Relaxed structures from a DFT study of interstitial H at the 30° Shockley partial in Si (Fd-3m)

They can include metastable forms and reference structures, such as a clean host or a free molecule. Learned potentials proposed many of the starting structures, and made any amorphous part.

The defect in the perfect supercell (HSi576, charge -1), relaxed in r2SCAN:
577
Lattice="20.0042 -18.8602 0 20.0042 18.8602 0 0 0 15.3993" pbc="T T T"
Si 20.004 -16.502 0.001
Si 22.226 -15.715 0.003
Si 15.558 -13.361 0.001
Si 22.228 -13.358 0.002
Si 17.78 -12.574 0.002
Si 24.45 -12.571 0.003
Si 11.114 -10.22 0.002
Si 17.781 -10.217 0.002
Si 24.451 -10.213 0.003
Si 13.337 -9.433 0.001
Si 20.004 -9.43 0.003
Si 26.674 -9.426 0.003
Si 13.337 -7.075 0.002
Si 20.004 -7.072 0.003
Si 26.675 -7.069 0.002
Si 8.892 -6.286 0.002
Si 15.559 -6.287 0.002
Si 22.227 -6.286 0.003
Si 28.897 -6.281 0.001
Si 8.892 -3.928 0.002
Si 15.559 -3.929 0.002
Si 22.226 -3.928 0.004
Si 28.896 -3.923 0.001
Si 4.447 -3.141 0.003
Si 11.115 -3.142 0.002
Si 17.781 -3.143 0.003
Si 24.448 -3.142 0.003
Si 31.12 -3.141 0.001
Si 4.447 -0.783 0.002
Si 11.115 -0.784 0.002
Si 17.782 -0.785 0.003
Si 24.444 -0.784 0.006
Si 37.799 -0.786 0.007
Si 0.009 0 0.008
Si 6.67 0.002 0.003
Si 13.337 0.002 0.002
Si 20.004 0.001 0.003
Si 26.664 0 0.007
Si 33.347 0.015 0.02
Si 6.669 2.36 0.003
Si 13.337 2.36 0.003
Si 20.005 2.358 0.002
Si 26.675 2.359 0.003
Si 8.892 3.146 0.003
Si 15.56 3.147 0.002
Si 22.228 3.145 0.003
Si 28.898 3.148 0.002
Si 35.561 3.142 0
Si 8.892 5.504 0.003
Si 15.56 5.504 0.002
Si 22.228 5.502 0.003
Si 28.896 5.504 0.004
Si 11.115 6.291 0.003
Si 17.783 6.289 0.003
Si 24.451 6.288 0.002
Si 11.116 8.648 0.002
Si 17.782 8.647 0.002
Si 24.451 8.645 0.002
Si 13.338 9.436 0.003
Si 20.005 9.433 0.003
Si 26.674 9.431 0.002
Si 13.339 11.794 0.001
Si 20.004 11.791 0.002
Si 26.673 11.789 0.002
Si 15.564 12.573 0.009
Si 22.227 12.576 0.003
Si 22.228 14.934 0.003
Si 17.78 15.716 0.006
Si 18.892 -15.717 1.927
Si 18.892 -13.36 1.927
Si 25.563 -13.357 1.928
Si 14.448 -12.574 1.927
Si 21.115 -12.573 1.927
Si 14.447 -10.217 1.927
Si 21.116 -10.215 1.927
Si 27.786 -10.212 1.927
Si 10.003 -9.429 1.926
Si 16.67 -9.43 1.927
Si 23.339 -9.428 1.928
Si 10.002 -7.072 1.927
Si 16.67 -7.073 1.928
Si 23.34 -7.07 1.928
Si 30.009 -7.067 1.927
Si 12.225 -6.287 1.927
Si 18.892 -6.286 1.928
Si 25.562 -6.284 1.927
Si 32.232 -6.281 1.927
Si 5.559 -3.927 1.927
Si 12.226 -3.929 1.927
Si 18.892 -3.928 1.928
Si 25.562 -3.926 1.928
Si 32.232 -3.922 1.926
Si 7.781 -3.142 1.927
Si 14.448 -3.142 1.927
Si 21.114 -3.142 1.928
Si 27.785 -3.14 1.927
Si 34.458 -3.144 1.924
Si 1.119 -0.784 1.931
Si 7.782 -0.784 1.927
Si 14.448 -0.785 1.927
Si 21.113 -0.785 1.929
Si 27.786 -0.783 1.927
Si 34.451 -0.786 1.933
Si 3.34 0.002 1.93
Si 10.004 0.002 1.927
Si 16.67 0.002 1.927
Si 23.335 0.001 1.93
Si 30.01 0.002 1.924
Si 36.676 0 1.927
Si 3.336 2.36 1.928
Si 10.004 2.36 1.928
Si 16.671 2.359 1.927
Si 23.339 2.359 1.928
Si 30.008 2.36 1.927
Si 36.673 2.358 1.926
Si 5.558 3.146 1.928
Si 12.226 3.146 1.928
Si 18.894 3.144 1.927
Si 25.563 3.145 1.927
Si 32.231 3.148 1.926
Si 12.226 5.504 1.928
Si 18.894 5.501 1.927
Si 25.562 5.502 1.928
Si 32.227 5.504 1.928
Si 7.781 6.29 1.928
Si 14.449 6.29 1.928
Si 21.117 6.289 1.927
Si 27.785 6.29 1.928
Si 14.449 8.648 1.928
Si 21.117 8.646 1.927
Si 27.784 8.647 1.928
Si 10.004 9.435 1.927
Si 16.674 9.429 1.93
Si 23.34 9.432 1.927
Si 16.673 11.785 1.93
Si 23.34 11.789 1.927
Si 18.894 12.576 1.929
Si 25.562 12.576 1.927
Si 18.895 14.934 1.928
Si 21.119 15.718 1.929
Si 20.004 -16.502 3.853
Si 22.227 -15.716 3.853
Si 15.558 -13.36 3.853
Si 22.228 -13.358 3.853
Si 17.781 -12.574 3.853
Si 24.45 -12.571 3.853
Si 11.112 -10.213 3.853
Si 17.782 -10.216 3.852
Si 24.451 -10.214 3.853
Si 13.336 -9.43 3.853
Si 20.004 -9.43 3.853
Si 26.674 -9.427 3.853
Si 13.336 -7.073 3.853
Si 20.005 -7.072 3.853
Si 26.675 -7.069 3.853
Si 8.892 -6.285 3.853
Si 15.559 -6.286 3.853
Si 22.227 -6.285 3.853
Si 28.898 -6.282 3.853
Si 8.892 -3.928 3.853
Si 15.558 -3.929 3.853
Si 22.227 -3.927 3.853
Si 28.898 -3.924 3.853
Si 35.562 -3.925 3.853
Si 4.449 -3.142 3.853
Si 11.115 -3.143 3.853
Si 17.78 -3.142 3.853
Si 24.45 -3.141 3.853
Si 31.122 -3.14 3.853
Si 4.453 -0.784 3.853
Si 11.115 -0.785 3.853
Si 17.779 -0.784 3.853
Si 24.45 -0.784 3.853
Si 31.118 -0.782 3.853
Si 37.787 -0.784 3.853
Si 0.002 0.001 3.853
Si 6.673 0.002 3.853
Si 13.337 0.002 3.853
Si 20.001 0.001 3.853
Si 26.674 0.002 3.853
Si 33.344 -0.001 3.853
Si 6.67 2.36 3.853
Si 13.337 2.359 3.853
Si 20.005 2.359 3.853
Si 26.674 2.36 3.853
Si 33.339 2.358 3.853
Si 8.892 3.146 3.853
Si 15.56 3.145 3.853
Si 22.227 3.145 3.853
Si 28.897 3.144 3.853
Si 35.563 3.142 3.853
Si 8.893 5.504 3.853
Si 15.56 5.503 3.853
Si 22.228 5.503 3.853
Si 28.896 5.503 3.853
Si 11.115 6.291 3.853
Si 17.784 6.285 3.853
Si 24.451 6.288 3.853
Si 31.118 6.291 3.853
Si 11.115 8.649 3.853
Si 17.785 8.641 3.853
Si 24.451 8.646 3.853
Si 13.338 9.435 3.853
Si 20.006 9.432 3.853
Si 26.673 9.433 3.853
Si 13.338 11.793 3.853
Si 20.006 11.789 3.853
Si 26.673 11.79 3.853
Si 15.562 12.576 3.853
Si 22.229 12.575 3.853
Si 22.231 14.933 3.853
Si 17.783 15.718 3.853
Si 18.892 -15.717 5.778
Si 18.892 -13.36 5.778
Si 25.563 -13.357 5.777
Si 14.448 -12.574 5.778
Si 21.115 -12.573 5.777
Si 14.447 -10.217 5.778
Si 21.116 -10.215 5.777
Si 27.786 -10.212 5.778
Si 10.003 -9.429 5.779
Si 16.67 -9.43 5.777
Si 23.339 -9.428 5.777
Si 10.002 -7.072 5.778
Si 16.67 -7.073 5.777
Si 23.339 -7.07 5.777
Si 30.009 -7.067 5.779
Si 12.225 -6.287 5.778
Si 18.892 -6.286 5.777
Si 25.562 -6.284 5.778
Si 32.232 -6.281 5.779
Si 5.559 -3.927 5.778
Si 12.226 -3.929 5.778
Si 18.892 -3.928 5.777
Si 25.562 -3.926 5.777
Si 32.232 -3.922 5.779
Si 7.782 -3.142 5.778
Si 14.448 -3.142 5.778
Si 21.114 -3.142 5.777
Si 27.785 -3.14 5.778
Si 34.458 -3.144 5.781
Si 1.119 -0.784 5.774
Si 7.782 -0.784 5.778
Si 14.448 -0.785 5.778
Si 21.113 -0.785 5.776
Si 27.785 -0.783 5.778
Si 34.451 -0.786 5.772
Si 3.34 0.002 5.775
Si 10.004 0.002 5.778
Si 16.67 0.002 5.778
Si 23.334 0.002 5.775
Si 30.01 0.002 5.782
Si 36.676 0 5.778
Si 3.336 2.36 5.777
Si 10.004 2.36 5.778
Si 16.671 2.359 5.778
Si 23.339 2.359 5.777
Si 30.008 2.36 5.778
Si 36.673 2.358 5.779
Si 5.558 3.146 5.777
Si 12.226 3.146 5.778
Si 18.894 3.144 5.778
Si 25.563 3.145 5.778
Si 32.231 3.148 5.779
Si 12.226 5.504 5.777
Si 18.894 5.501 5.779
Si 25.562 5.502 5.777
Si 32.227 5.504 5.777
Si 7.781 6.29 5.777
Si 14.449 6.29 5.777
Si 21.117 6.288 5.778
Si 27.785 6.29 5.777
Si 14.449 8.648 5.778
Si 21.117 8.646 5.778
Si 27.784 8.647 5.777
Si 10.004 9.435 5.778
Si 16.674 9.429 5.775
Si 23.34 9.432 5.778
Si 16.673 11.785 5.775
Si 23.34 11.789 5.778
Si 18.894 12.576 5.777
Si 25.562 12.576 5.778
Si 18.895 14.934 5.778
Si 21.118 15.718 5.776
Si 20.004 -16.502 7.704
Si 22.226 -15.715 7.702
Si 15.558 -13.361 7.704
Si 22.228 -13.358 7.703
Si 17.78 -12.574 7.703
Si 24.45 -12.571 7.702
Si 11.114 -10.22 7.703
Si 17.781 -10.217 7.702
Si 24.451 -10.213 7.702
Si 13.337 -9.433 7.704
Si 20.003 -9.43 7.702
Si 26.674 -9.426 7.703
Si 13.337 -7.075 7.703
Si 20.004 -7.072 7.702
Si 26.675 -7.069 7.703
Si 8.892 -6.286 7.703
Si 15.559 -6.287 7.703
Si 22.226 -6.286 7.702
Si 28.897 -6.281 7.704
Si 8.892 -3.928 7.703
Si 15.559 -3.929 7.703
Si 22.226 -3.928 7.701
Si 28.896 -3.923 7.704
Si 35.562 -3.935 7.708
Si 4.447 -3.141 7.702
Si 11.115 -3.142 7.703
Si 17.781 -3.143 7.702
Si 24.448 -3.142 7.702
Si 31.12 -3.141 7.704
Si 4.447 -0.783 7.703
Si 11.115 -0.784 7.703
Si 17.782 -0.785 7.702
Si 24.444 -0.784 7.699
Si 31.122 -0.781 7.709
Si 37.799 -0.786 7.697
Si 0.009 0 7.697
Si 6.67 0.002 7.703
Si 13.337 0.002 7.703
Si 20.004 0.001 7.702
Si 26.664 0 7.699
Si 33.347 0.015 7.685
Si 6.669 2.36 7.702
Si 13.337 2.36 7.703
Si 20.005 2.358 7.703
Si 26.675 2.359 7.702
Si 33.334 2.368 7.708
Si 8.892 3.146 7.702
Si 15.56 3.147 7.703
Si 22.228 3.145 7.703
Si 28.898 3.148 7.704
Si 35.561 3.142 7.706
Si 8.893 5.504 7.702
Si 15.56 5.504 7.703
Si 22.228 5.502 7.703
Si 28.896 5.504 7.7
Si 11.115 6.291 7.702
Si 17.783 6.289 7.703
Si 24.451 6.288 7.703
Si 31.122 6.283 7.708
Si 11.116 8.648 7.703
Si 17.782 8.647 7.703
Si 24.451 8.645 7.703
Si 13.338 9.436 7.702
Si 20.005 9.433 7.703
Si 26.674 9.431 7.703
Si 13.339 11.794 7.705
Si 20.004 11.791 7.703
Si 26.673 11.789 7.703
Si 15.564 12.573 7.697
Si 22.227 12.576 7.703
Si 22.228 14.934 7.702
Si 17.78 15.716 7.7
Si 18.891 -15.712 9.628
Si 18.894 -13.356 9.629
Si 25.562 -13.357 9.627
Si 14.445 -12.582 9.632
Si 21.116 -12.571 9.627
Si 14.447 -10.224 9.628
Si 21.117 -10.214 9.627
Si 27.786 -10.213 9.627
Si 10.005 -9.432 9.628
Si 16.669 -9.433 9.628
Si 23.339 -9.428 9.627
Si 30.008 -9.424 9.627
Si 10.003 -7.074 9.628
Si 16.67 -7.075 9.627
Si 23.339 -7.07 9.627
Si 30.009 -7.067 9.63
Si 12.225 -6.287 9.628
Si 18.892 -6.287 9.627
Si 25.561 -6.284 9.627
Si 32.229 -6.271 9.626
Si 5.557 -3.927 9.627
Si 12.226 -3.929 9.627
Si 18.893 -3.929 9.627
Si 25.562 -3.926 9.626
Si 32.232 -3.913 9.631
Si 7.78 -3.142 9.628
Si 14.448 -3.143 9.627
Si 21.116 -3.143 9.627
Si 27.784 -3.144 9.632
Si 34.453 -3.127 9.628
Si 1.112 -0.783 9.628
Si 7.781 -0.784 9.627
Si 14.448 -0.785 9.627
Si 21.116 -0.785 9.627
Si 27.774 -0.786 9.62
Si 34.49 -0.778 9.568
Si 3.334 0.002 9.628
Si 10.003 0.002 9.627
Si 16.671 0.002 9.627
Si 23.338 0.001 9.627
Si 29.984 0.016 9.62
Si 36.693 0.015 9.612
Si 3.334 2.36 9.627
Si 10.003 2.36 9.627
Si 16.671 2.36 9.627
Si 23.34 2.359 9.627
Si 30.015 2.368 9.624
Si 36.673 2.367 9.636
Si 5.557 3.146 9.627
Si 12.226 3.147 9.627
Si 18.894 3.145 9.627
Si 25.563 3.143 9.628
Si 12.226 5.505 9.628
Si 18.894 5.503 9.628
Si 25.563 5.501 9.627
Si 32.231 5.478 9.63
Si 7.78 6.29 9.627
Si 14.448 6.292 9.628
Si 21.117 6.289 9.628
Si 27.786 6.287 9.628
Si 21.116 8.647 9.628
Si 27.785 8.644 9.627
Si 14.448 8.65 9.628
Si 16.672 9.435 9.628
Si 23.339 9.432 9.628
Si 16.669 11.793 9.628
Si 23.339 11.79 9.628
Si 18.892 12.578 9.627
Si 25.561 12.575 9.628
Si 18.892 14.936 9.627
Si 21.115 15.719 9.626
Si 32.25 3.12 9.664
Si 20 -18.859 11.552
Si 20.003 -16.501 11.552
Si 22.225 -15.716 11.552
Si 15.556 -13.383 11.552
Si 22.227 -13.359 11.552
Si 17.774 -12.578 11.552
Si 24.449 -12.573 11.552
Si 11.115 -10.223 11.552
Si 17.781 -10.22 11.552
Si 24.449 -10.216 11.552
Si 13.337 -9.433 11.552
Si 20.003 -9.43 11.552
Si 26.67 -9.43 11.552
Si 13.337 -7.075 11.552
Si 20.005 -7.072 11.552
Si 26.671 -7.075 11.552
Si 8.892 -6.286 11.552
Si 15.559 -6.287 11.552
Si 22.227 -6.285 11.552
Si 28.889 -6.286 11.552
Si 8.892 -3.928 11.552
Si 15.559 -3.93 11.552
Si 22.228 -3.928 11.552
Si 28.902 -3.934 11.552
Si 35.56 -3.913 11.552
Si 4.446 -3.141 11.552
Si 11.114 -3.142 11.552
Si 17.782 -3.143 11.552
Si 24.451 -3.142 11.552
Si 31.12 -3.126 11.552
H 33.334 -2.02 11.552
Si 4.447 -0.783 11.552
Si 11.115 -0.785 11.552
Si 17.782 -0.785 11.552
Si 24.45 -0.784 11.552
Si 31.045 -0.777 11.552
Si 37.78 -0.781 11.552
Si 33.34 -0.324 11.552
Si 6.669 0.002 11.552
Si 13.337 0.002 11.552
Si 20.004 0.001 11.552
Si 26.673 0 11.552
Si 33.341 2.204 11.552
Si 6.669 2.36 11.552
Si 13.337 2.36 11.552
Si 20.005 2.359 11.552
Si 26.676 2.358 11.552
Si 8.892 3.147 11.552
Si 15.56 3.146 11.552
Si 22.228 3.145 11.552
Si 28.9 3.142 11.552
Si 35.522 3.119 11.552
Si 8.893 5.505 11.552
Si 15.56 5.504 11.552
Si 22.228 5.502 11.552
Si 28.898 5.5 11.552
Si 11.115 6.293 11.552
Si 17.783 6.29 11.552
Si 24.452 6.288 11.552
Si 31.124 6.279 11.552
Si 17.782 8.647 11.552
Si 24.451 8.645 11.552
Si 11.116 8.651 11.552
Si 13.338 9.442 11.552
Si 20.005 9.434 11.552
Si 26.674 9.431 11.552
Si 13.337 11.801 11.552
Si 20.003 11.792 11.552
Si 26.673 11.789 11.552
Si 15.562 12.589 11.552
Si 22.227 12.576 11.552
Si 22.227 14.934 11.552
Si 17.781 15.719 11.552
Si 32.25 3.12 13.441
Si 18.891 -15.712 13.476
Si 18.894 -13.356 13.476
Si 25.562 -13.357 13.477
Si 14.445 -12.582 13.472
Si 21.116 -12.571 13.477
Si 14.447 -10.224 13.476
Si 21.117 -10.214 13.477
Si 27.786 -10.213 13.477
Si 10.005 -9.432 13.476
Si 16.669 -9.433 13.476
Si 23.339 -9.428 13.477
Si 30.008 -9.424 13.477
Si 10.003 -7.074 13.477
Si 16.67 -7.075 13.477
Si 23.339 -7.07 13.477
Si 30.009 -7.067 13.475
Si 12.226 -6.287 13.477
Si 18.892 -6.287 13.477
Si 25.561 -6.284 13.477
Si 32.229 -6.271 13.479
Si 5.558 -3.927 13.477
Si 12.226 -3.929 13.477
Si 18.893 -3.929 13.477
Si 25.562 -3.926 13.478
Si 32.232 -3.913 13.474
Si 7.78 -3.142 13.477
Si 14.448 -3.143 13.477
Si 21.116 -3.143 13.477
Si 27.784 -3.144 13.473
Si 34.453 -3.127 13.476
Si 1.112 -0.783 13.476
Si 7.781 -0.784 13.477
Si 14.448 -0.785 13.477
Si 21.116 -0.785 13.477
Si 27.774 -0.786 13.485
Si 34.49 -0.779 13.537
Si 3.334 0.002 13.477
Si 10.003 0.002 13.477
Si 16.671 0.002 13.477
Si 23.338 0.001 13.477
Si 29.984 0.016 13.484
Si 36.693 0.015 13.492
Si 3.334 2.36 13.477
Si 10.003 2.36 13.477
Si 16.671 2.36 13.477
Si 23.34 2.359 13.477
Si 30.015 2.368 13.48
Si 36.673 2.367 13.469
Si 5.557 3.145 13.477
Si 12.226 3.147 13.477
Si 18.894 3.145 13.477
Si 25.563 3.143 13.477
Si 12.226 5.505 13.477
Si 18.894 5.503 13.477
Si 25.563 5.501 13.477
Si 32.231 5.478 13.475
Si 7.78 6.29 13.477
Si 14.448 6.292 13.477
Si 21.117 6.289 13.477
Si 27.786 6.287 13.476
Si 21.116 8.647 13.477
Si 27.785 8.644 13.477
Si 14.448 8.65 13.476
Si 16.672 9.435 13.477
Si 23.339 9.432 13.477
Si 16.669 11.793 13.477
Si 23.339 11.79 13.477
Si 18.892 12.578 13.477
Si 25.561 12.575 13.477
Si 18.892 14.936 13.478
Si 21.115 15.719 13.478
Si 35.562 -3.935 15.396
Si 31.122 -0.781 15.396
Si 33.334 2.367 15.396
Si 31.122 6.282 15.396
